Relaxed crystal structures

Sr3CrS5 (P63/mcm), relaxed in r2SCAN:
{"group": "P6_3/mcm", "cell": {"a": 8.702, "c": 6.057}, "sites": [["Sr", "6g", 0.3844, 0, 0.25], ["Cr", "2b", 0, 0, 0], ["S", "4d", "1/3", "2/3", 0], ["S", "6g", 0.7783, 0, 0.25]]}

Ba3CrSe5 (P63/mcm), relaxed in r2SCAN:
{"group": "P6_3/mcm", "cell": {"a": 9.563, "c": 6.387}, "sites": [["Ba", "6g", 0.3819, 0, 0.25], ["Cr", "2b", 0, 0, 0], ["Se", "4d", "1/3", "2/3", 0], ["Se", "6g", 0.7848, 0, 0.25]]}

Sr3CrSe5 (P63/mcm), relaxed in r2SCAN:
{"group": "P6_3/mcm", "cell": {"a": 9.073, "c": 6.341}, "sites": [["Sr", "6g", 0.3842, 0, 0.25], ["Cr", "2b", 0, 0, 0], ["Se", "4d", "1/3", "2/3", 0], ["Se", "6g", 0.7743, 0, 0.25]]}

Ca3CrS5 (P63/mcm), relaxed in r2SCAN:
{"group": "P6_3/mcm", "cell": {"a": 8.256, "c": 5.977}, "sites": [["Ca", "6g", 0.3877, 0, 0.25], ["Cr", "2b", 0, 0, 0], ["S", "4d", "1/3", "2/3", 0], ["S", "6g", 0.7686, 0, 0.25]]}

Ba3CrSe5 (P63/mcm), relaxed in r2SCAN+U:
{"group": "P6_3/mcm", "cell": {"a": 9.562, "c": 6.407}, "sites": [["Ba", "6g", 0.3822, 0, 0.25], ["Cr", "2b", 0, 0, 0], ["Se", "4d", "1/3", "2/3", 0], ["Se", "6g", 0.7839, 0, 0.25]]}

Ca3CrSe5 (P63/mcm), relaxed in r2SCAN:
{"group": "P6_3/mcm", "cell": {"a": 8.643, "c": 6.285}, "sites": [["Ca", "6g", 0.3871, 0, 0.25], ["Cr", "2b", 0, 0, 0], ["Se", "4d", "1/3", "2/3", 0], ["Se", "6g", 0.7659, 0, 0.25]]}
